Relaxed point defects in N2HfZn (Pm)

Each is one defect in a periodic cell, named by the atoms that it adds and removes. Nearby atoms may have rearranged, and its site needn't be the most stable one. Unless it was free, the lattice is the bulk crystal's, which may come from another functional.

One interstitial He atom (HeHf12N24Zn12), relaxed in r2SCAN with the lattice free:
49
Lattice="3.8126 0 8.0647 1.8493 6.6252 -8.0385 -1.8493 6.6252 8.0385" pbc="T T T"
N 1.851 6.628 -5.719
Hf 1.907 6.633 -3.652
N 2.849 4.969 -2.932
N 2.842 8.283 -2.924
He 0.899 4.969 -1.611
Zn 3.021 4.969 -0.996
Zn 2.858 8.246 -0.982
N 1.907 3.306 0.039
N 1.907 6.632 0.039
N 1.887 9.936 0.023
Hf 0.942 4.969 1.229
Hf 0.946 1.663 1.28
Hf 0.946 8.275 1.28
Hf 0.929 11.594 1.279
Hf 3.711 6.634 1.425
N -0.002 3.316 2.31
N 2.792 4.969 2.308
N -0.002 6.622 2.31
N 2.794 8.291 2.315
N 0.002 9.935 2.32
Zn 2.912 1.638 4.379
Hf 0.061 3.316 4.385
Zn 2.918 4.969 4.387
Hf 0.061 6.622 4.385
Zn 2.912 8.3 4.379
Hf 0.057 9.931 4.386
Zn 2.916 11.594 4.392
N 3.824 3.289 5.053
N 0.998 4.969 5.114
N 3.824 6.649 5.053
N 0.993 8.28 5.114
N 3.839 9.943 5.071
Zn 3.608 3.177 6.963
Zn 3.608 6.761 6.963
Zn 3.78 9.944 6.997
Zn 1.037 4.969 7.053
Zn 1.008 8.317 7.056
N 2.862 1.636 8.068
N 2.849 4.969 8.075
N 0.037 6.627 8.061
N 2.862 8.302 8.068
N 2.903 11.594 8.074
Hf 1.868 3.329 9.452
Hf 1.868 6.609 9.452
Hf 1.862 9.93 9.464
N 0.943 4.969 10.357
N 0.945 8.272 10.353
N 1.99 6.62 13.11
Zn 1.931 6.619 15.035
